Relaxed structures from a DFT study of these cases:
- a 2-atom Al cluster on 4H-SiC(0001), with one H on each top Si atom
- a single Al adatom on 4H-SiC(0001), with one H on each top Si atom
- a 3-atom Al cluster on 4H-SiC(0001), with one H on each top Si atom
- a 4-atom Al cluster on 4H-SiC(0001), with one H on each top Si atom
- a 5-atom Al cluster on 4H-SiC(0001), with one H on each top Si atom
- a 6-atom Al cluster on 4H-SiC(0001), with one H on each top Si atom

They can include metastable forms and reference structures, such as a clean host or a free molecule. Learned potentials proposed many of the starting structures, and made any amorphous part.

A slab (Al2C48H24Si48, net moment 2 μB), relaxed in rev-vdW-DF2 with the first 36 atoms held:
122
Lattice="10.6518 0 0 -5.3259 9.2248 0 0 0 29.3" pbc="T T F"
H 0 0 2
H 5.326 0 2
H 2.663 1.537 2
H 7.989 1.537 2
H 0 3.075 2
H 5.326 3.075 2
H -2.663 4.612 2
H 2.663 4.612 2
H 0 6.15 2
H 5.326 6.15 2
H -2.663 7.687 2
H 2.663 7.687 2
C 0 0 3.098
C 5.326 0 3.098
C 2.663 1.537 3.098
C 7.989 1.537 3.098
C 0 3.075 3.098
C 5.326 3.075 3.098
C -2.663 4.612 3.098
C 2.663 4.612 3.098
C 0 6.15 3.098
C 5.326 6.15 3.098
C -2.663 7.687 3.098
C 2.663 7.687 3.098
Si 3.551 0 3.729
Si 8.876 0 3.729
Si 0.888 1.537 3.729
Si 6.214 1.537 3.729
Si -1.775 3.075 3.729
Si 3.551 3.075 3.729
Si 0.888 4.612 3.729
Si 6.214 4.612 3.729
Si -1.775 6.15 3.729
Si 3.551 6.15 3.729
Si -4.438 7.687 3.729
Si 0.888 7.687 3.729
C 3.551 0 5.624
C 8.877 0 5.624
C 0.888 1.538 5.624
C 6.214 1.537 5.624
C -1.775 3.075 5.624
C 3.551 3.075 5.624
C 0.888 4.612 5.624
C 6.214 4.612 5.624
C -1.775 6.15 5.624
C 3.551 6.15 5.624
C -4.438 7.687 5.624
C 0.888 7.687 5.624
Si 0.001 0 6.259
Si 5.326 0 6.259
Si 2.664 1.537 6.259
Si 7.989 1.538 6.259
Si 0 3.075 6.259
Si 5.326 3.075 6.26
Si -2.662 4.612 6.259
Si 2.663 4.612 6.259
Si 0 6.15 6.26
Si 5.326 6.15 6.259
Si -2.662 7.687 6.259
Si 2.663 7.687 6.259
C 0.001 0.001 8.15
C 5.326 0 8.15
C 2.664 1.537 8.149
C 7.989 1.538 8.15
C 0 3.075 8.149
C -2.662 4.612 8.149
C 2.663 4.612 8.15
C -2.662 7.687 8.149
C 5.327 3.075 8.15
C 0 6.15 8.15
C 5.326 6.149 8.15
C 2.663 7.687 8.15
Si 1.777 0 8.79
Si 7.1 0.002 8.787
Si -0.887 1.538 8.791
Si 4.438 1.537 8.791
Si 1.775 3.073 8.79
Si 7.101 3.075 8.791
Si -0.887 4.612 8.791
Si 4.438 4.61 8.788
Si -3.548 6.149 8.787
Si 1.775 6.148 8.789
Si -0.887 7.687 8.791
Si 4.439 7.689 8.784
C 1.777 -0.001 10.689
C 7.1 0.002 10.688
C -0.888 1.538 10.689
C 4.438 1.537 10.689
C 1.774 3.072 10.687
C 7.101 3.075 10.691
C -0.888 4.611 10.689
C 4.437 4.61 10.691
C -3.547 6.149 10.688
C 1.775 6.147 10.692
C -0.887 7.686 10.691
C 4.441 7.69 10.688
Si 0.004 0.005 11.317
Si 5.324 0 11.318
Si 2.663 1.537 11.315
Si 7.99 1.538 11.317
Si 0.001 3.075 11.316
Si 5.327 3.072 11.318
Si -2.662 4.61 11.318
Si 2.661 4.607 11.318
Si -0.003 6.149 11.318
Si 5.327 6.149 11.284
Si -2.662 7.689 11.317
Si 2.663 7.688 11.284
H 5.33 0.001 12.817
H 2.663 1.538 12.815
H 7.988 1.534 12.817
H 0.002 3.075 12.815
H 5.324 3.077 12.817
H -2.665 4.615 12.817
H 2.666 4.614 12.82
H 0.002 6.148 12.818
H 5.346 6.16 12.812
H -2.666 7.685 12.817
H 2.672 7.711 12.81
H 5.325 9.222 12.817
Al 4.924 6.047 14.932
Al 2.574 7.426 14.929

A slab (Al2C48H24Si48, net moment 2 μB), relaxed in PBEsol with the first 36 atoms held:
122
Lattice="10.6518 0 0 -5.3259 9.2248 0 0 0 29.3" pbc="T T F"
H 0 0 2
H 5.326 0 2
H 2.663 1.537 2
H 7.989 1.537 2
H 0 3.075 2
H 5.326 3.075 2
H -2.663 4.612 2
H 2.663 4.612 2
H 0 6.15 2
H 5.326 6.15 2
H -2.663 7.687 2
H 2.663 7.687 2
C 0 0 3.098
C 5.326 0 3.098
C 2.663 1.537 3.098
C 7.989 1.537 3.098
C 0 3.075 3.098
C 5.326 3.075 3.098
C -2.663 4.612 3.098
C 2.663 4.612 3.098
C 0 6.15 3.098
C 5.326 6.15 3.098
C -2.663 7.687 3.098
C 2.663 7.687 3.098
Si 3.551 0 3.729
Si 8.876 0 3.729
Si 0.888 1.537 3.729
Si 6.214 1.537 3.729
Si -1.775 3.075 3.729
Si 3.551 3.075 3.729
Si 0.888 4.612 3.729
Si 6.214 4.612 3.729
Si -1.775 6.15 3.729
Si 3.551 6.15 3.729
Si -4.438 7.687 3.729
Si 0.888 7.687 3.729
C 3.551 0 5.617
C 8.877 0 5.618
C 0.888 1.537 5.618
C 6.214 1.538 5.617
C -1.775 3.075 5.618
C 3.551 3.075 5.618
C 0.888 4.611 5.617
C 6.214 4.612 5.618
C -1.775 6.15 5.618
C 3.551 6.149 5.618
C -4.439 7.687 5.617
C 0.888 7.687 5.617
Si 0 -0.001 6.247
Si 5.327 0.001 6.245
Si 2.663 1.537 6.247
Si 7.989 1.538 6.247
Si 0.001 3.075 6.247
Si 5.327 3.075 6.247
Si -2.663 4.612 6.247
Si 2.663 4.612 6.247
Si 0.001 6.148 6.245
Si 5.326 6.15 6.247
Si -2.664 7.688 6.245
Si 2.663 7.687 6.247
C 5.327 0.001 8.13
C 10.651 -0.001 8.133
C 2.663 1.537 8.132
C 7.989 1.538 8.133
C 0.001 3.074 8.133
C 5.327 3.075 8.133
C -2.663 4.612 8.132
C 2.664 4.611 8.133
C 0.001 6.147 8.13
C 5.325 6.149 8.133
C -2.665 7.687 8.13
C 2.663 7.687 8.132
Si 1.774 0.001 8.764
Si 7.103 0 8.764
Si -0.888 1.537 8.769
Si 4.438 1.539 8.764
Si 1.776 3.074 8.767
Si 7.102 3.075 8.767
Si -0.888 4.611 8.765
Si 4.438 4.612 8.769
Si 1.777 6.149 8.764
Si 7.101 6.148 8.765
Si -0.888 7.686 8.752
Si 4.437 7.687 8.768
C -0.889 7.685 10.643
C 1.774 0 10.661
C 7.104 -0.001 10.662
C -0.888 1.536 10.662
C 4.437 1.539 10.662
C 1.775 3.074 10.661
C 7.101 3.074 10.66
C -0.889 4.609 10.661
C 4.438 4.612 10.662
C 1.777 6.149 10.661
C 7.1 6.147 10.661
C 4.438 7.686 10.661
Si -0.001 9.222 11.249
Si 2.662 1.538 11.281
Si 7.99 1.539 11.281
Si 0.001 3.072 11.28
Si 5.327 3.076 11.281
Si 2.663 4.61 11.28
Si 7.988 4.61 11.279
Si -0.001 6.15 11.255
Si 5.324 6.149 11.28
Si -2.662 7.686 11.256
Si 2.664 7.686 11.281
Si 5.324 9.224 11.28
H 2.666 1.531 12.784
H 7.986 1.537 12.784
H 0.001 3.076 12.783
H 5.327 3.072 12.784
H -2.662 4.614 12.782
H 2.66 4.612 12.783
H -0.031 6.215 12.783
H 5.327 6.151 12.783
H -2.591 7.692 12.783
H 2.655 7.687 12.785
H -5.324 9.223 12.783
H -0.027 9.175 12.788
Al -0.756 7.873 14.499
Al -0.051 8.93 16.679

A slab (Al2C48H24Si48, net moment 2 μB), relaxed in rev-vdW-DF2 with the first 36 atoms held:
122
Lattice="10.6518 0 0 -5.3259 9.2248 0 0 0 29.3" pbc="T T F"
H 0 0 2
H 5.326 0 2
H 2.663 1.537 2
H 7.989 1.537 2
H 0 3.075 2
H 5.326 3.075 2
H -2.663 4.612 2
H 2.663 4.612 2
H 0 6.15 2
H 5.326 6.15 2
H -2.663 7.687 2
H 2.663 7.687 2
C 0 0 3.098
C 5.326 0 3.098
C 2.663 1.537 3.098
C 7.989 1.537 3.098
C 0 3.075 3.098
C 5.326 3.075 3.098
C -2.663 4.612 3.098
C 2.663 4.612 3.098
C 0 6.15 3.098
C 5.326 6.15 3.098
C -2.663 7.687 3.098
C 2.663 7.687 3.098
Si 3.551 0 3.729
Si 8.876 0 3.729
Si 0.888 1.537 3.729
Si 6.214 1.537 3.729
Si -1.775 3.075 3.729
Si 3.551 3.075 3.729
Si 0.888 4.612 3.729
Si 6.214 4.612 3.729
Si -1.775 6.15 3.729
Si 3.551 6.15 3.729
Si -4.438 7.687 3.729
Si 0.888 7.687 3.729
C 3.551 0 5.624
C 8.877 0 5.624
C 0.888 1.537 5.625
C 6.214 1.538 5.624
C -1.775 3.075 5.624
C 3.551 3.075 5.624
C 0.888 4.612 5.624
C 6.214 4.612 5.624
C 3.551 6.15 5.624
C -1.775 6.15 5.624
C -4.438 7.687 5.624
C 0.888 7.687 5.625
Si 0.001 -0.001 6.259
Si 5.326 0 6.259
Si 2.664 1.538 6.26
Si 7.989 1.537 6.258
Si 0.001 3.075 6.259
Si 5.326 3.075 6.258
Si -2.662 4.613 6.259
Si 2.663 4.612 6.26
Si 0 6.149 6.259
Si 5.326 6.15 6.259
Si -2.663 7.688 6.259
Si 2.664 7.687 6.26
C 5.326 0 8.15
C 7.99 1.538 8.15
C 0 3.075 8.15
C 5.326 3.076 8.15
C -2.662 4.614 8.148
C 0.001 6.15 8.15
C 5.327 6.15 8.149
C -2.663 7.688 8.149
C 0.001 0 8.151
C 2.663 1.538 8.152
C 2.663 4.613 8.15
C 2.664 7.687 8.151
Si 1.776 0.001 8.792
Si -0.886 1.538 8.789
Si 4.438 1.538 8.787
Si 1.775 3.076 8.791
Si 7.102 3.078 8.786
Si -0.887 4.612 8.788
Si 4.438 4.614 8.79
Si -3.551 6.15 8.788
Si 1.776 6.15 8.791
Si -0.888 7.686 8.787
Si 4.44 7.687 8.79
Si 1.776 9.224 8.784
C 1.776 0.001 10.692
C -0.885 1.538 10.691
C 4.438 1.54 10.692
C 1.775 3.076 10.69
C 7.102 3.078 10.684
C -0.887 4.613 10.687
C 4.437 4.614 10.69
C -3.551 6.151 10.686
C 1.775 6.151 10.691
C -0.889 7.684 10.688
C 4.44 7.688 10.69
C 1.778 9.223 10.69
Si 2.66 1.539 11.319
Si 7.989 1.541 11.294
Si 0 3.078 11.317
Si 5.329 3.079 11.308
Si -2.661 4.617 11.312
Si 2.663 4.613 11.317
Si 0.001 6.147 11.316
Si 5.328 6.15 11.316
Si -2.666 7.686 11.316
Si 2.667 7.684 11.318
Si -5.325 9.223 11.318
Si -0.001 9.222 11.281
H 10.651 -0.001 12.818
H 2.668 1.54 12.819
H 7.977 1.544 12.817
H -0.002 3.078 12.817
H 5.353 3.063 12.82
H -2.663 4.612 12.812
H 2.664 4.612 12.817
H 5.33 6.149 12.815
H -0.005 6.152 12.817
H -2.658 7.683 12.817
H 2.663 7.691 12.818
H 0.007 9.217 12.812
Al 6.916 2.058 14.898
Al -0.089 9.111 14.917

A slab (Al3C48H24Si48, net moment 1 μB), relaxed in r2SCAN+rVV10 with the first 36 atoms held:
123
Lattice="10.6518 0 0 -5.3259 9.2248 0 0 0 29.3" pbc="T T F"
H 0 0 2
H 5.326 0 2
H 2.663 1.537 2
H 7.989 1.537 2
H 0 3.075 2
H 5.326 3.075 2
H -2.663 4.612 2
H 2.663 4.612 2
H 0 6.15 2
H 5.326 6.15 2
H -2.663 7.687 2
H 2.663 7.687 2
C 0 0 3.098
C 5.326 0 3.098
C 2.663 1.537 3.098
C 7.989 1.537 3.098
C 0 3.075 3.098
C 5.326 3.075 3.098
C -2.663 4.612 3.098
C 2.663 4.612 3.098
C 0 6.15 3.098
C 5.326 6.15 3.098
C -2.663 7.687 3.098
C 2.663 7.687 3.098
Si 3.551 0 3.729
Si 8.876 0 3.729
Si 0.888 1.537 3.729
Si 6.214 1.537 3.729
Si -1.775 3.075 3.729
Si 3.551 3.075 3.729
Si 0.888 4.612 3.729
Si 6.214 4.612 3.729
Si -1.775 6.15 3.729
Si 3.551 6.15 3.729
Si -4.438 7.687 3.729
Si 0.888 7.687 3.729
C 3.551 0 5.617
C 8.877 0 5.617
C 0.888 1.537 5.617
C 6.214 1.538 5.617
C -1.775 3.075 5.617
C 3.551 3.075 5.617
C 0.888 4.612 5.617
C 6.214 4.612 5.617
C 3.551 6.15 5.617
C -1.775 6.15 5.617
C -4.438 7.687 5.617
C 0.888 7.687 5.617
Si 0 0 6.245
Si 5.326 0 6.245
Si 2.663 1.538 6.245
Si 7.989 1.538 6.245
Si 0 3.075 6.245
Si 5.327 3.075 6.245
Si -2.662 4.613 6.245
Si 2.663 4.612 6.245
Si 0 6.15 6.245
Si 5.327 6.15 6.245
Si -2.663 7.688 6.245
Si 2.664 7.687 6.245
C 0.001 0 8.129
C 5.327 0 8.129
C 2.663 1.538 8.129
C 7.99 1.538 8.129
C 0.001 3.075 8.129
C 5.327 3.076 8.129
C -2.662 4.613 8.129
C 2.663 4.613 8.129
C 0.001 6.15 8.129
C 5.327 6.15 8.129
C -2.663 7.688 8.129
C 2.664 7.688 8.129
Si 1.776 0 8.764
Si 7.102 0.001 8.763
Si -0.887 1.538 8.763
Si 4.439 1.538 8.762
Si 1.776 3.075 8.764
Si 7.102 3.076 8.763
Si -0.887 4.613 8.764
Si 4.439 4.613 8.763
Si -3.55 6.15 8.764
Si 1.776 6.15 8.763
Si -0.887 7.687 8.762
Si 4.439 7.688 8.764
C 1.776 0 10.657
C 7.102 0 10.654
C -0.886 1.538 10.654
C 4.439 1.538 10.654
C 1.776 3.075 10.657
C 7.102 3.075 10.654
C -0.888 4.612 10.657
C 4.438 4.613 10.655
C -3.55 6.15 10.657
C 1.775 6.15 10.656
C -0.888 7.686 10.653
C 4.439 7.688 10.656
Si -0.001 0.001 11.273
Si 2.664 1.537 11.271
Si 7.99 1.538 11.276
Si 0 3.074 11.273
Si 5.327 3.075 11.27
Si 2.663 4.612 11.272
Si 7.988 4.611 11.275
Si 0 6.15 11.272
Si 5.326 6.15 11.273
Si -2.662 7.687 11.272
Si 2.663 7.688 11.271
Si 0 9.224 11.267
H -0.002 0.002 12.764
H 2.67 1.537 12.764
H 7.992 1.538 12.764
H -0.001 3.072 12.764
H 5.324 3.074 12.762
H 2.665 4.613 12.764
H 7.987 4.61 12.765
H 5.325 6.149 12.764
H 0.001 6.154 12.763
H -2.659 7.688 12.763
H 2.661 7.689 12.764
H -0.005 9.221 12.76
Al 5.241 1.647 15.66
Al 1.694 9.068 15.791
Al 7.472 2.139 16.684

A slab (Al3C48H24Si48, net moment 1 μB), relaxed in r2SCAN+rVV10 with the first 36 atoms held:
123
Lattice="10.6518 0 0 -5.3259 9.2248 0 0 0 29.3" pbc="T T F"
H 0 0 2
H 5.326 0 2
H 2.663 1.537 2
H 7.989 1.537 2
H 0 3.075 2
H 5.326 3.075 2
H -2.663 4.612 2
H 2.663 4.612 2
H 0 6.15 2
H 5.326 6.15 2
H -2.663 7.687 2
H 2.663 7.687 2
C 0 0 3.098
C 5.326 0 3.098
C 2.663 1.537 3.098
C 7.989 1.537 3.098
C 0 3.075 3.098
C 5.326 3.075 3.098
C -2.663 4.612 3.098
C 2.663 4.612 3.098
C 0 6.15 3.098
C 5.326 6.15 3.098
C -2.663 7.687 3.098
C 2.663 7.687 3.098
Si 3.551 0 3.729
Si 8.876 0 3.729
Si 0.888 1.537 3.729
Si 6.214 1.537 3.729
Si -1.775 3.075 3.729
Si 3.551 3.075 3.729
Si 0.888 4.612 3.729
Si 6.214 4.612 3.729
Si -1.775 6.15 3.729
Si 3.551 6.15 3.729
Si -4.438 7.687 3.729
Si 0.888 7.687 3.729
C 3.551 0 5.617
C 8.877 0 5.617
C 0.888 1.537 5.617
C 6.214 1.538 5.617
C -1.775 3.075 5.617
C 3.551 3.075 5.617
C 0.888 4.612 5.617
C 6.214 4.612 5.617
C -1.775 6.15 5.617
C 3.551 6.15 5.617
C -4.438 7.687 5.617
C 0.888 7.687 5.617
Si 0 0 6.245
Si 5.327 0 6.245
Si 2.664 1.538 6.245
Si 7.989 1.538 6.245
Si 0.001 3.075 6.245
Si 5.326 3.075 6.245
Si -2.663 4.612 6.245
Si 2.664 4.612 6.245
Si 0 6.15 6.245
Si 5.326 6.15 6.245
Si -2.663 7.688 6.245
Si 2.664 7.688 6.245
C 0 0 8.129
C 5.327 0.001 8.129
C 2.664 1.538 8.129
C 7.99 1.538 8.129
C 0.001 3.075 8.129
C 5.327 3.075 8.129
C -2.662 4.613 8.128
C 2.664 4.613 8.129
C 0.001 6.15 8.128
C 5.326 6.15 8.129
C -2.662 7.688 8.128
C 2.664 7.688 8.129
Si 1.776 0.001 8.763
Si 7.102 0 8.763
Si -0.887 1.538 8.764
Si 4.439 1.538 8.764
Si 1.776 3.075 8.763
Si 7.102 3.075 8.763
Si -0.887 4.613 8.761
Si 4.439 4.613 8.764
Si -3.55 6.15 8.763
Si 1.777 6.15 8.762
Si -0.887 7.688 8.762
Si 4.439 7.688 8.764
C 1.775 0.001 10.653
C 7.102 0 10.656
C -0.887 1.538 10.657
C 4.439 1.537 10.656
C 1.776 3.075 10.657
C 7.102 3.075 10.655
C -0.887 4.612 10.653
C 4.439 4.612 10.657
C 1.777 6.15 10.653
C -3.55 6.15 10.654
C -0.887 7.688 10.654
C 4.439 7.687 10.657
Si 0.002 0 11.272
Si 2.663 1.536 11.272
Si 7.989 1.537 11.272
Si 0 3.076 11.271
Si 5.326 3.075 11.272
Si -2.663 4.613 11.269
Si 2.663 4.613 11.271
Si 5.328 6.15 11.273
Si 0.001 6.15 11.267
Si -2.664 7.689 11.275
Si 2.663 7.687 11.272
Si 0 9.224 11.273
H 0.004 0 12.763
H 2.663 1.534 12.763
H 7.989 1.538 12.764
H -0.003 3.081 12.763
H 5.328 3.074 12.764
H -2.66 4.612 12.762
H 2.661 4.615 12.763
H 0.006 6.147 12.759
H 5.33 6.15 12.765
H -2.665 7.691 12.763
H 2.66 7.685 12.763
H 0 9.222 12.764
Al -1.256 5.496 15.616
Al -0.73 7.937 16.045
Al -3.045 7.072 16.411

A slab (Al3C48H24Si48, net moment 1 μB), relaxed in r2SCAN+rVV10 with the first 36 atoms held:
123
Lattice="10.6518 0 0 -5.3259 9.2248 0 0 0 29.3" pbc="T T F"
H 0 0 2
H 5.326 0 2
H 2.663 1.537 2
H 7.989 1.537 2
H 0 3.075 2
H 5.326 3.075 2
H -2.663 4.612 2
H 2.663 4.612 2
H 0 6.15 2
H 5.326 6.15 2
H -2.663 7.687 2
H 2.663 7.687 2
C 0 0 3.098
C 5.326 0 3.098
C 2.663 1.537 3.098
C 7.989 1.537 3.098
C 0 3.075 3.098
C 5.326 3.075 3.098
C -2.663 4.612 3.098
C 2.663 4.612 3.098
C 0 6.15 3.098
C 5.326 6.15 3.098
C -2.663 7.687 3.098
C 2.663 7.687 3.098
Si 3.551 0 3.729
Si 8.876 0 3.729
Si 0.888 1.537 3.729
Si 6.214 1.537 3.729
Si -1.775 3.075 3.729
Si 3.551 3.075 3.729
Si 0.888 4.612 3.729
Si 6.214 4.612 3.729
Si -1.775 6.15 3.729
Si 3.551 6.15 3.729
Si -4.438 7.687 3.729
Si 0.888 7.687 3.729
C 3.551 0 5.617
C 8.877 0 5.617
C 0.888 1.538 5.617
C 6.214 1.537 5.616
C -1.775 3.075 5.617
C 3.551 3.075 5.617
C 0.888 4.612 5.617
C 6.214 4.612 5.617
C 3.551 6.15 5.617
C -1.775 6.15 5.617
C -4.438 7.687 5.617
C 0.888 7.687 5.617
Si 0 0 6.245
Si 5.326 -0.001 6.244
Si 2.663 1.537 6.245
Si 7.989 1.537 6.244
Si 0 3.075 6.245
Si 5.326 3.075 6.244
Si -2.662 4.613 6.245
Si 2.663 4.612 6.245
Si 0 6.149 6.245
Si 5.327 6.149 6.245
Si -2.663 7.687 6.245
Si 2.663 7.687 6.245
C 0 0 8.128
C 5.326 -0.001 8.127
C 2.663 1.538 8.128
C 7.99 1.537 8.128
C 0 3.075 8.128
C 5.326 3.075 8.127
C -2.662 4.613 8.128
C 2.663 4.612 8.128
C 0 6.149 8.128
C 5.327 6.15 8.128
C -2.663 7.688 8.128
C 2.664 7.686 8.128
Si 1.775 0 8.763
Si 7.102 -0.001 8.759
Si -0.887 1.537 8.762
Si 4.438 1.537 8.758
Si 1.775 3.075 8.762
Si 7.102 3.075 8.759
Si -0.887 4.612 8.763
Si 4.439 4.613 8.761
Si -3.55 6.15 8.763
Si 1.775 6.149 8.762
Si -0.888 7.686 8.761
Si 4.439 7.687 8.763
C 1.775 -0.001 10.655
C 7.102 -0.001 10.65
C -0.887 1.537 10.654
C 4.438 1.537 10.65
C 1.776 3.075 10.655
C 7.102 3.074 10.651
C -0.888 4.611 10.655
C 4.438 4.612 10.653
C 1.775 6.149 10.655
C 7.101 6.148 10.655
C -0.888 7.685 10.653
C 4.438 7.687 10.655
Si 0 0 11.273
Si 2.663 1.537 11.269
Si 7.989 1.537 11.266
Si 0 3.074 11.272
Si 5.327 3.074 11.261
Si -2.663 4.611 11.273
Si 2.663 4.612 11.271
Si 0 6.149 11.272
Si 5.326 6.15 11.272
Si -2.663 7.686 11.273
Si 2.663 7.687 11.27
Si 0 9.223 11.261
H -0.001 0.001 12.763
H 5.327 0.003 12.755
H 2.673 1.537 12.761
H 7.981 1.535 12.759
H 0.001 3.073 12.762
H 5.327 3.068 12.756
H 2.667 4.609 12.762
H 7.985 4.606 12.762
H 5.324 6.146 12.762
H 0 6.153 12.762
H -2.66 7.688 12.762
H 2.657 7.695 12.762
Al 6.677 0.535 15.441
Al 4.686 2.136 15.454
Al 5.715 1.368 17.595

A slab (Al3C48H24Si48, net moment 1 μB), relaxed in r2SCAN+rVV10 with the first 36 atoms held:
123
Lattice="10.6518 0 0 -5.3259 9.2248 0 0 0 29.3" pbc="T T F"
H 0 0 2
H 5.326 0 2
H 2.663 1.537 2
H 7.989 1.537 2
H 0 3.075 2
H 5.326 3.075 2
H -2.663 4.612 2
H 2.663 4.612 2
H 0 6.15 2
H 5.326 6.15 2
H -2.663 7.687 2
H 2.663 7.687 2
C 0 0 3.098
C 5.326 0 3.098
C 2.663 1.537 3.098
C 7.989 1.537 3.098
C 0 3.075 3.098
C 5.326 3.075 3.098
C -2.663 4.612 3.098
C 2.663 4.612 3.098
C 0 6.15 3.098
C 5.326 6.15 3.098
C -2.663 7.687 3.098
C 2.663 7.687 3.098
Si 3.551 0 3.729
Si 8.876 0 3.729
Si 0.888 1.537 3.729
Si 6.214 1.537 3.729
Si -1.775 3.075 3.729
Si 3.551 3.075 3.729
Si 0.888 4.612 3.729
Si 6.214 4.612 3.729
Si -1.775 6.15 3.729
Si 3.551 6.15 3.729
Si -4.438 7.687 3.729
Si 0.888 7.687 3.729
C 3.551 0 5.617
C 8.876 0.001 5.617
C 0.888 1.537 5.617
C 6.214 1.538 5.617
C -1.775 3.075 5.617
C 3.551 3.075 5.617
C 0.888 4.612 5.617
C 6.214 4.612 5.617
C -1.774 6.15 5.617
C 3.551 6.15 5.617
C -4.438 7.687 5.617
C 0.888 7.688 5.617
Si 0 -0.001 6.245
Si 5.326 0 6.245
Si 2.663 1.537 6.245
Si 7.989 1.538 6.245
Si 0 3.074 6.245
Si 5.326 3.075 6.245
Si -2.663 4.612 6.244
Si 2.664 4.612 6.245
Si 0.001 6.15 6.244
Si 5.326 6.15 6.245
Si -2.663 7.687 6.244
Si 2.664 7.687 6.245
C 0 0.001 8.128
C 5.327 0.001 8.128
C 2.663 1.538 8.128
C 7.989 1.538 8.129
C 0.001 3.074 8.128
C 5.326 3.075 8.129
C -2.662 4.612 8.127
C 2.664 4.612 8.128
C 0.002 6.149 8.127
C 5.326 6.15 8.128
C -2.662 7.687 8.127
C 2.664 7.688 8.128
Si 1.775 0 8.76
Si 7.102 0 8.763
Si -0.888 1.538 8.763
Si 4.438 1.537 8.762
Si 1.776 3.075 8.763
Si 7.101 3.075 8.762
Si -0.887 4.612 8.759
Si 4.439 4.613 8.763
Si -3.551 6.149 8.759
Si 1.777 6.15 8.761
Si -0.887 7.687 8.758
Si 4.439 7.687 8.763
C -0.887 7.687 10.65
C 1.775 0 10.653
C 7.101 0 10.655
C -0.887 1.537 10.656
C 4.438 1.537 10.654
C 1.775 3.074 10.655
C 7.101 3.074 10.654
C -0.887 4.611 10.651
C 4.439 4.611 10.655
C -3.551 6.148 10.65
C 1.777 6.149 10.653
C 4.439 7.687 10.655
Si 0 0 11.272
Si 5.326 -0.001 11.269
Si 2.663 1.537 11.271
Si 7.989 1.537 11.273
Si 0 3.075 11.271
Si 5.326 3.074 11.273
Si -2.662 4.612 11.266
Si 2.663 4.612 11.272
Si 0.001 6.149 11.261
Si 5.327 6.15 11.272
Si -2.663 7.686 11.258
Si 2.663 7.687 11.273
H 0.005 -0.001 12.762
H 2.665 1.532 12.762
H 7.988 1.538 12.763
H -0.003 3.083 12.762
H 5.327 3.072 12.763
H -2.657 4.619 12.759
H 2.66 4.614 12.762
H 5.333 6.15 12.761
H -0.005 6.15 12.756
H -2.659 7.684 12.755
H 2.66 7.686 12.762
H -0.004 9.217 12.761
Al -1.176 5.479 15.438
Al -1.675 7.988 15.428
Al -1.361 6.756 17.578

A slab (Al3C48H24Si48, net moment 1 μB), relaxed in PBEsol with the first 36 atoms held:
123
Lattice="10.6518 0 0 -5.3259 9.2248 0 0 0 29.3" pbc="T T F"
H 0 0 2
H 5.326 0 2
H 2.663 1.537 2
H 7.989 1.537 2
H 0 3.075 2
H 5.326 3.075 2
H -2.663 4.612 2
H 2.663 4.612 2
H 0 6.15 2
H 5.326 6.15 2
H -2.663 7.687 2
H 2.663 7.687 2
C 0 0 3.098
C 5.326 0 3.098
C 2.663 1.537 3.098
C 7.989 1.537 3.098
C 0 3.075 3.098
C 5.326 3.075 3.098
C -2.663 4.612 3.098
C 2.663 4.612 3.098
C 0 6.15 3.098
C 5.326 6.15 3.098
C -2.663 7.687 3.098
C 2.663 7.687 3.098
Si 3.551 0 3.729
Si 8.876 0 3.729
Si 0.888 1.537 3.729
Si 6.214 1.537 3.729
Si -1.775 3.075 3.729
Si 3.551 3.075 3.729
Si 0.888 4.612 3.729
Si 6.214 4.612 3.729
Si -1.775 6.15 3.729
Si 3.551 6.15 3.729
Si -4.438 7.687 3.729
Si 0.888 7.687 3.729
C 3.55 0 5.617
C 8.877 0 5.617
C 0.888 1.537 5.618
C 6.214 1.538 5.617
C -1.775 3.075 5.617
C 3.551 3.074 5.617
C 0.888 4.612 5.617
C 6.214 4.612 5.618
C -1.775 6.15 5.617
C 3.551 6.149 5.617
C -4.438 7.687 5.618
C 0.888 7.687 5.617
Si 0 0 6.247
Si 5.326 0 6.245
Si 2.663 1.537 6.247
Si 7.99 1.538 6.246
Si 0.001 3.075 6.248
Si 5.326 3.075 6.247
Si -2.663 4.612 6.248
Si 2.664 4.612 6.247
Si 0 6.149 6.246
Si 5.326 6.149 6.248
Si -2.663 7.687 6.247
Si 2.664 7.687 6.246
C 0 -0.001 8.133
C 5.326 -0.001 8.131
C 2.663 1.537 8.133
C 7.991 1.539 8.13
C 0.001 3.075 8.132
C 5.327 3.075 8.132
C -2.663 4.612 8.133
C 2.664 4.611 8.131
C 0 6.148 8.13
C 5.326 6.149 8.133
C -2.664 7.687 8.132
C 2.664 7.686 8.131
Si 1.775 -0.001 8.77
Si 7.103 0.002 8.758
Si -0.886 1.538 8.769
Si 4.438 1.538 8.765
Si 1.775 3.074 8.769
Si 7.102 3.075 8.769
Si -0.888 4.611 8.769
Si 4.439 4.611 8.769
Si -3.55 6.149 8.77
Si 1.775 6.147 8.763
Si -0.889 7.685 8.763
Si 4.44 7.686 8.767
C 7.105 0.004 10.654
C -0.886 1.537 10.66
C 4.438 1.538 10.661
C 1.776 3.074 10.662
C 7.102 3.074 10.662
C -0.888 4.611 10.662
C 4.439 4.61 10.662
C -3.551 6.149 10.662
C 1.775 6.146 10.654
C -0.889 7.683 10.658
C 4.44 7.686 10.664
C -3.55 9.223 10.663
Si 0.002 9.222 11.245
Si 0.001 0.002 11.284
Si 2.662 1.536 11.282
Si 7.993 1.54 11.284
Si 0 3.074 11.282
Si 5.328 3.075 11.284
Si -2.663 4.611 11.283
Si 2.664 4.61 11.28
Si 0.002 6.147 11.279
Si 5.327 6.146 11.283
Si -2.664 7.685 11.283
Si 2.659 7.685 11.252
H -0.001 0.001 12.785
H 5.33 0.003 12.783
H 2.672 1.534 12.786
H 7.984 1.524 12.788
H 0.001 3.073 12.784
H 5.326 3.063 12.788
H -2.664 4.612 12.785
H 2.657 4.628 12.786
H 5.322 6.148 12.785
H 0.029 6.171 12.791
H -2.654 7.686 12.786
H 2.643 7.686 12.788
Al 5.551 0.096 14.923
Al 1.869 7.302 14.878
Al 1.102 8.309 17.03
